Relaxed structures from a DFT study of Fe on Si's site at the perfect screw dislocation in Si (Fd-3m)

They can include metastable forms and reference structures, such as a clean host or a free molecule. Learned potentials proposed many of the starting structures, and made any amorphous part.

The defect in the dipole's cell (FeSi575, net moment 2 μB), relaxed in r2SCAN:
576
Lattice="20.3435 -18.8596 1.9249 19.8426 18.8596 -1.9245 0 0 15.3992" pbc="T T T"
Si 28.891 9.812 -0.946
Si 13.274 8.981 -0.692
Si 26.661 9.061 -0.718
Si 13.276 6.622 -0.629
Si 15.497 9.779 -0.551
Si 24.409 13.005 -0.566
Si 17.763 5.879 -0.461
Si 24.442 5.922 -0.524
Si 19.971 9.039 -0.488
Si 22.194 9.842 -0.528
Si 15.49 12.137 -0.513
Si 22.185 12.201 -0.476
Si 19.983 6.683 -0.448
Si 17.711 12.936 -0.437
Si 17.794 3.524 -0.323
Si 17.68 15.291 -0.297
Si 19.897 16.104 -0.28
Si 13.572 -0.452 0.046
Si 15.736 0.366 -0.033
Si 39.044 0.378 0.028
Si 19.847 18.456 -0.032
Si 5.595 0.438 0.084
Si 28.798 0.494 0.289
Si 13.506 -2.811 0.357
Si 26.8 -2.719 0.438
Si 5.487 2.783 0.358
Si 34.527 3.466 0.402
Si 32.311 2.638 0.526
Si 11.32 -3.702 0.644
Si 7.719 3.508 0.604
Si 11.306 -6.021 0.721
Si 7.711 5.883 0.696
Si 29.119 -6.714 0.796
Si 30.02 6.662 0.86
Si 30.023 9.023 0.93
Si 9.055 -6.688 1.049
Si 9.925 6.656 1.041
Si 9.922 9.02 0.955
Si 31.317 -5.923 1.155
Si 27.78 5.966 1.194
Si 12.148 9.787 1.188
Si 25.547 9.845 1.249
Si 31.095 -3.573 1.337
Si 12.205 2.68 1.345
Si 27.781 3.632 1.28
Si 14.407 5.853 1.342
Si 25.544 12.21 1.309
Si 6.76 -2.667 1.383
Si 16.631 6.65 1.438
Si 23.327 6.704 1.411
Si 16.621 9.007 1.39
Si 23.319 9.062 1.379
Si 18.843 9.808 1.435
Si 14.363 12.926 1.396
Si 4.54 -3.49 1.508
Si 25.578 2.782 1.535
Si 14.425 3.493 1.488
Si 21.107 5.902 1.484
Si 18.831 12.164 1.481
Si 21.051 12.967 1.472
Si 33.4 -2.817 1.619
Si 10.286 -0.549 1.601
Si 18.92 2.736 1.636
Si 21.133 3.545 1.615
Si 21.018 15.321 1.614
Si 25.516 0.426 1.842
Si 33.424 -0.469 1.861
Si 23.35 -0.389 1.909
Si 35.664 0.346 1.941
Si 2.196 0.415 1.914
Si 12.405 0.356 1.879
Si 18.993 0.385 1.9
Si 16.785 -0.43 1.95
Si 6.675 -0.341 2.03
Si 19.151 -16.128 2.191
Si 21.364 -15.313 2.207
Si 21.296 -3.541 2.199
Si 16.836 -2.783 2.18
Si 23.517 -2.732 2.234
Si 21.344 -12.958 2.333
Si 19.09 -6.701 2.331
Si 21.31 -5.895 2.335
Si 14.622 -3.589 2.287
Si 28.073 -3.54 2.333
Si 35.646 2.695 2.281
Si 4.364 3.577 2.284
Si 16.882 -12.222 2.377
Si 23.563 -12.156 2.403
Si 16.876 -9.863 2.424
Si 23.56 -9.8 2.429
Si 19.098 -9.058 2.377
Si 14.632 -5.944 2.418
Si 14.659 -13.029 2.472
Si 25.77 -6.65 2.478
Si 10.154 -2.773 2.511
Si 12.414 -9.093 2.627
Si 25.779 -9 2.558
Si 12.417 -6.744 2.632
Si 27.999 -5.882 2.644
Si 31.17 3.467 2.573
Si 8.814 2.868 2.651
Si 31.156 5.836 2.709
Si 28.884 0.416 2.84
Si 8.71 0.562 2.93
Si 28.894 9.825 2.908
Si 7.933 -5.869 3.041
Si 11.059 5.854 3.034
Si 32.484 -6.713 3.094
Si 28.956 2.768 3.108
Si 7.945 -3.499 3.158
Fe 30.061 -2.64 3.234
Si 11.062 3.486 3.177
Si 13.28 6.648 3.224
Si 26.67 6.703 3.166
Si 13.27 9.014 3.155
Si 26.666 9.064 3.151
Si 24.445 5.925 3.332
Si 15.498 9.791 3.297
Si 22.191 9.837 3.318
Si 15.486 12.148 3.331
Si 24.406 12.996 3.272
Si 17.757 5.872 3.385
Si 19.978 6.677 3.397
Si 19.968 9.034 3.358
Si 22.183 12.194 3.37
Si 17.708 12.945 3.413
Si 34.671 -3.576 3.47
Si 3.387 -2.72 3.49
Si 15.565 2.702 3.469
Si 17.782 3.515 3.522
Si 24.467 3.569 3.457
Si 36.896 -2.781 3.563
Si 22.254 2.763 3.56
Si 17.676 15.301 3.551
Si 19.892 16.108 3.573
Si 26.799 -0.358 3.702
Si 3.241 -0.379 3.827
Si 36.868 -0.428 3.803
Si 15.607 0.359 3.824
Si 22.304 0.411 3.822
Si 39.078 0.385 3.846
Si 19.829 18.458 3.84
Si 13.382 -0.458 3.926
Si 20.111 -0.403 3.851
Si 5.406 0.436 3.901
Si 32.501 0.377 3.922
Si 22.497 -16.094 4.104
Si 18.024 -15.351 4.148
Si 17.96 -3.569 4.118
Si 20.175 -2.756 4.091
Si 17.975 -5.924 4.249
Si 24.745 -3.499 4.182
Si 13.491 -2.803 4.205
Si 5.475 2.796 4.208
Si 18.006 -12.992 4.281
Si 24.693 -12.928 4.33
Si 20.227 -12.182 4.267
Si 20.224 -9.823 4.303
Si 22.448 -9.017 4.34
Si 15.757 -6.727 4.329
Si 22.446 -6.656 4.282
Si 27.032 -2.68 4.26
Si 34.528 3.495 4.271
Si 13.541 -12.247 4.444
Si 15.758 -9.084 4.365
Si 24.676 -5.856 4.369
Si 30.457 -0.607 4.375
Si 32.307 2.7 4.427
Si 26.916 -12.14 4.497
Si 13.54 -9.892 4.505
Si 26.918 -9.781 4.503
Si 11.258 -3.527 4.458
Si 7.66 3.69 4.489
Si 29.15 -6.637 4.645
Si 11.265 -5.902 4.556
Si 7.674 6.011 4.559
Si 29.146 -9.007 4.74
Si 30.024 6.645 4.698
Si 9.928 9.048 4.796
Si 30.021 9.01 4.771
Si 9.05 -6.67 4.907
Si 31.367 -5.845 4.944
Si 9.924 6.685 4.88
Si 31.404 -3.456 5.033
Si 27.815 5.86 5.036
Si 12.144 9.839 5.031
Si 27.836 3.476 5.132
Si 25.532 9.867 5.094
Si 6.768 -2.698 5.202
Si 12.215 2.65 5.221
Si 14.407 5.839 5.185
Si 16.622 9.006 5.236
Si 23.312 9.064 5.229
Si 25.528 12.222 5.161
Si 14.371 12.936 5.25
Si 4.546 -3.506 5.344
Si 14.433 3.475 5.34
Si 21.099 5.905 5.331
Si 16.63 6.646 5.286
Si 23.318 6.706 5.259
Si 18.845 9.807 5.282
Si 18.836 12.165 5.326
Si 21.058 12.971 5.319
Si 33.622 -2.766 5.427
Si 25.598 2.772 5.377
Si 8.69 0.533 5.45
Si 18.911 2.738 5.479
Si 21.124 3.549 5.459
Si 21.03 15.327 5.459
Si 25.715 0.428 5.65
Si 6.572 -0.373 5.734
Si 23.486 -0.379 5.745
Si 33.696 -0.414 5.743
Si 18.973 0.385 5.721
Si 16.782 -0.433 5.751
Si 2.195 0.413 5.812
Si 35.855 0.387 5.797
Si 12.301 0.324 5.872
Si 19.167 -16.123 6.032
Si 21.334 -3.53 6.029
Si 16.829 -2.784 6.016
Si 21.379 -15.314 6.05
Si 14.618 -3.594 6.129
Si 23.573 -2.724 6.057
Si 35.691 2.722 6.126
Si 4.359 3.573 6.139
Si 21.357 -12.957 6.179
Si 16.889 -12.208 6.23
Si 19.104 -9.047 6.228
Si 19.099 -6.691 6.182
Si 21.322 -5.885 6.184
Si 14.667 -13.009 6.335
Si 23.577 -12.153 6.252
Si 16.882 -9.851 6.275
Si 23.572 -9.795 6.279
Si 25.799 -6.647 6.337
Si 14.632 -5.949 6.257
Si 12.408 -9.091 6.448
Si 25.799 -9.01 6.407
Si 12.408 -6.734 6.432
Si 28.065 -3.488 6.378
Si 8.823 2.757 6.355
Si 28.024 -5.854 6.516
Si 10.16 -2.883 6.504
Si 31.131 3.489 6.466
Si 31.141 5.857 6.571
Si 28.891 9.811 6.749
Si 10.267 -0.577 6.778
Si 30.393 -0.547 6.823
Si 32.474 -6.643 6.945
Si 7.915 -5.864 6.899
Si 11.042 5.855 6.87
Si 7.911 -3.499 7.037
Si 30.296 -2.862 6.981
Si 11.031 3.485 6.995
Si 26.66 6.712 6.96
Si 13.271 8.998 6.98
Si 26.659 9.063 6.969
Si 28.922 2.764 7.104
Si 13.274 6.634 7.054
Si 15.497 9.782 7.143
Si 24.407 13.005 7.133
Si 17.762 5.88 7.237
Si 24.444 5.92 7.169
Si 19.982 6.684 7.25
Si 19.969 9.041 7.21
Si 22.192 9.843 7.17
Si 15.492 12.14 7.178
Si 22.182 12.202 7.224
Si 34.716 -3.573 7.339
Si 3.407 -2.723 7.332
Si 15.582 2.71 7.326
Si 24.462 3.564 7.294
Si 17.714 12.937 7.261
Si 36.924 -2.774 7.434
Si 22.248 2.761 7.396
Si 17.793 3.525 7.374
Si 17.699 15.291 7.407
Si 19.909 16.104 7.424
Si 32.439 0.35 7.633
Si 22.298 0.407 7.619
Si 13.571 -0.452 7.743
Si 3.37 -0.379 7.685
Si 20.089 -0.403 7.672
Si 26.679 -0.369 7.707
Si 36.885 -0.425 7.708
Si 15.736 0.367 7.664
Si 39.072 0.39 7.725
Si 19.854 18.456 7.671
Si 5.595 0.438 7.782
Si 20.18 -2.754 7.919
Si 22.491 -16.092 7.964
Si 18.055 -15.327 7.994
Si 17.96 -3.562 7.955
Si 18.023 -12.975 8.128
Si 20.239 -12.174 8.112
Si 22.444 -6.661 8.133
Si 17.97 -5.918 8.096
Si 24.662 -3.503 8.065
Si 13.504 -2.812 8.053
Si 28.778 0.562 8.058
Si 5.487 2.783 8.056
Si 34.539 3.486 8.108
Si 24.692 -12.93 8.189
Si 20.229 -9.819 8.151
Si 15.755 -9.079 8.215
Si 22.45 -9.017 8.188
Si 15.749 -6.722 8.179
Si 24.666 -5.86 8.218
Si 26.883 -2.696 8.197
Si 32.322 2.67 8.245
Si 13.53 -12.225 8.298
Si 11.318 -3.702 8.341
Si 7.719 3.507 8.302
Si 26.907 -12.128 8.395
Si 13.527 -9.862 8.353
Si 26.911 -9.777 8.382
Si 11.306 -6.022 8.418
Si 7.711 5.881 8.393
Si 29.148 -6.665 8.514
Si 29.145 -9.029 8.599
Si 30.017 6.674 8.56
Si 30.023 9.032 8.629
Si 9.054 -6.689 8.747
Si 9.925 6.652 8.737
Si 9.924 9.015 8.652
Si 31.362 -5.897 8.874
Si 27.765 6.01 8.883
Si 12.16 9.758 8.88
Si 25.547 9.842 8.944
Si 31.367 -3.532 9.009
Si 12.205 2.68 9.04
Si 27.754 3.694 8.965
Si 14.404 5.858 9.031
Si 25.543 12.208 9.006
Si 6.755 -2.668 9.084
Si 16.629 6.652 9.136
Si 23.327 6.703 9.106
Si 16.617 9.01 9.089
Si 23.318 9.061 9.076
Si 18.84 9.809 9.136
Si 14.375 12.913 9.099
Si 4.534 -3.491 9.21
Si 25.57 2.795 9.231
Si 14.424 3.496 9.182
Si 21.107 5.901 9.18
Si 18.825 12.165 9.184
Si 21.046 12.966 9.175
Si 33.59 -2.797 9.268
Si 10.285 -0.55 9.3
Si 18.919 2.736 9.332
Si 21.133 3.544 9.309
Si 21.01 15.319 9.327
Si 25.5 0.436 9.534
Si 33.502 -0.452 9.562
Si 16.785 -0.428 9.646
Si 23.336 -0.381 9.607
Si 2.2 0.413 9.616
Si 12.405 0.355 9.576
Si 18.993 0.385 9.593
Si 35.718 0.366 9.639
Si 6.671 -0.343 9.73
Si 19.165 -16.118 9.89
Si 21.375 -15.305 9.906
Si 21.282 -3.54 9.887
Si 16.839 -2.782 9.868
Si 23.491 -2.724 9.92
Si 21.352 -12.95 10.032
Si 19.09 -6.698 10.028
Si 21.308 -5.893 10.031
Si 14.625 -3.587 9.98
Si 35.665 2.709 9.982
Si 4.363 3.571 9.983
Si 16.889 -12.213 10.077
Si 23.57 -12.148 10.102
Si 16.879 -9.856 10.123
Si 23.568 -9.791 10.13
Si 19.1 -9.054 10.075
Si 14.633 -5.942 10.115
Si 14.667 -13.014 10.174
Si 25.79 -6.629 10.191
Si 28.042 -3.493 10.245
Si 10.154 -2.774 10.21
Si 12.415 -9.088 10.326
Si 25.786 -8.984 10.262
Si 12.418 -6.74 10.33
Si 8.813 2.864 10.349
Si 31.158 3.491 10.281
Si 28.025 -5.862 10.374
Si 31.155 5.854 10.41
Si 28.791 0.578 10.549
Si 8.708 0.558 10.629
Si 28.893 9.829 10.608
Si 7.933 -5.87 10.739
Si 11.059 5.846 10.731
Si 32.508 -6.755 10.792
Si 28.908 2.881 10.809
Si 7.944 -3.5 10.857
Si 30.239 -2.768 10.926
Si 11.061 3.48 10.875
Si 13.282 6.635 10.923
Si 26.663 6.716 10.87
Si 13.273 8.995 10.859
Si 26.663 9.073 10.854
Si 24.44 5.931 11.032
Si 15.496 9.785 11.003
Si 22.191 9.834 11.017
Si 15.481 12.143 11.044
Si 24.407 12.991 10.973
Si 17.756 5.872 11.084
Si 19.978 6.675 11.096
Si 19.968 9.033 11.057
Si 22.182 12.192 11.07
Si 17.701 12.941 11.121
Si 34.709 -3.593 11.182
Si 3.381 -2.725 11.198
Si 15.564 2.705 11.167
Si 17.783 3.514 11.22
Si 24.458 3.577 11.155
Si 36.918 -2.786 11.275
Si 22.248 2.768 11.259
Si 17.651 15.296 11.281
Si 19.874 16.103 11.29
Si 26.755 -0.336 11.413
Si 3.237 -0.383 11.532
Si 20.101 -0.401 11.549
Si 36.881 -0.433 11.511
Si 15.608 0.361 11.521
Si 22.292 0.418 11.521
Si 13.383 -0.457 11.625
Si 5.404 0.431 11.604
Si 32.5 0.359 11.589
Si 39.085 0.383 11.552
Si 19.822 18.453 11.55
Si 22.497 -16.096 11.805
Si 18.038 -15.342 11.849
Si 17.948 -3.568 11.812
Si 20.157 -2.754 11.781
Si 30.379 -0.55 11.845
Si 17.972 -5.923 11.946
Si 24.624 -3.493 11.906
Si 13.495 -2.802 11.902
Si 5.471 2.789 11.909
Si 18.011 -12.986 11.981
Si 24.688 -12.936 12.029
Si 20.23 -12.18 11.966
Si 20.221 -9.823 12.002
Si 22.442 -9.02 12.039
Si 15.755 -6.725 12.028
Si 22.434 -6.662 11.982
Si 26.838 -2.67 12.01
Si 34.523 3.489 11.966
Si 13.543 -12.237 12.144
Si 15.759 -9.081 12.064
Si 24.654 -5.855 12.069
Si 32.302 2.683 12.111
Si 26.91 -12.155 12.196
Si 13.54 -9.885 12.205
Si 26.908 -9.802 12.202
Si 11.261 -3.526 12.156
Si 7.657 3.679 12.189
Si 11.266 -5.9 12.256
Si 7.668 5.997 12.259
Si 29.136 -9.05 12.445
Si 29.139 -6.693 12.362
Si 30.021 6.653 12.401
Si 9.925 9.013 12.5
Si 30.021 9.016 12.473
Si 9.05 -6.668 12.607
Si 9.921 6.658 12.582
Si 31.389 -6.029 12.693
Si 27.806 5.885 12.75
Si 31.395 -3.713 12.78
Si 12.148 9.774 12.757
Si 25.533 9.864 12.801
Si 6.769 -2.7 12.903
Si 12.215 2.649 12.922
Si 27.815 3.511 12.853
Si 14.407 5.838 12.89
Si 16.622 9.002 12.94
Si 23.312 9.064 12.93
Si 25.53 12.22 12.864
Si 4.548 -3.51 13.047
Si 14.434 3.474 13.042
Si 21.099 5.906 13.033
Si 16.631 6.643 12.988
Si 23.318 6.707 12.962
Si 18.846 9.805 12.984
Si 18.835 12.163 13.03
Si 14.351 12.919 12.966
Si 21.057 12.969 13.02
Si 33.571 -2.817 13.105
Si 25.582 2.787 13.082
Si 8.69 0.53 13.151
Si 18.91 2.738 13.181
Si 21.123 3.551 13.162
Si 21.03 15.326 13.163
Si 33.656 -0.459 13.421
Si 6.572 -0.375 13.436
Si 18.971 0.386 13.424
Si 25.684 0.444 13.359
Si 16.78 -0.431 13.452
Si 23.459 -0.373 13.451
Si 2.189 0.407 13.517
Si 35.822 0.357 13.49
Si 12.303 0.323 13.572
Si 19.168 -16.126 13.735
Si 21.273 -3.534 13.738
Si 16.829 -2.782 13.718
Si 21.379 -15.318 13.752
Si 14.618 -3.592 13.83
Si 23.481 -2.719 13.769
Si 35.676 2.699 13.82
Si 4.354 3.565 13.84
Si 21.353 -12.962 13.88
Si 16.885 -12.212 13.93
Si 19.098 -9.052 13.928
Si 19.088 -6.696 13.882
Si 21.306 -5.89 13.883
Si 14.663 -13.014 14.033
Si 23.571 -12.161 13.952
Si 16.878 -9.855 13.975
Si 23.561 -9.806 13.977
Si 25.775 -6.666 14.028
Si 14.632 -5.947 13.958
Si 27.981 -3.512 14.028
Si 12.408 -9.088 14.149
Si 25.787 -9.027 14.103
Si 12.409 -6.731 14.133
Si 8.823 2.754 14.057
Si 27.995 -5.88 14.208
Si 10.165 -2.884 14.204
Si 31.126 3.476 14.153
Si 31.137 5.847 14.266
Si 30.362 -0.612 14.358
Si 10.269 -0.578 14.479
Si 7.917 -5.865 14.6
Si 30.215 -2.922 14.606
Si 11.042 5.848 14.577
Si 32.48 -6.734 14.686
Si 7.916 -3.499 14.737
Si 11.031 3.48 14.699
Si 26.663 6.708 14.683
Si 28.925 2.732 14.792
Si 3.407 -2.724 15.033
Si 15.582 2.709 15.029
Si 24.459 3.568 15.005
Si 34.603 -3.59 15.077
Si 22.245 2.764 15.103
Si 36.844 -2.789 15.158
Si 32.382 0.308 15.29
Si 22.293 0.411 15.331
Si 3.37 -0.38 15.387
Si 20.085 -0.403 15.379
Si 26.665 -0.377 15.397
Si 36.847 -0.438 15.413
Si 20.163 -2.754 15.639
Si 22.485 -16.099 15.666
Si 18.042 -15.342 15.692
Si 17.949 -3.563 15.666
Si 24.598 -3.526 15.737
Si 18.013 -12.988 15.828
Si 20.23 -12.184 15.812
Si 22.425 -6.674 15.829
Si 17.967 -5.92 15.799
Si 24.684 -12.94 15.889
Si 20.219 -9.829 15.85
Si 15.753 -9.082 15.916
Si 22.439 -9.029 15.886
Si 15.747 -6.724 15.881
Si 24.643 -5.879 15.909
Si 13.526 -12.232 15.997
Si 26.899 -12.144 16.094
Si 13.525 -9.867 16.053
Si 26.897 -9.798 16.078
Si 29.131 -9.065 16.293
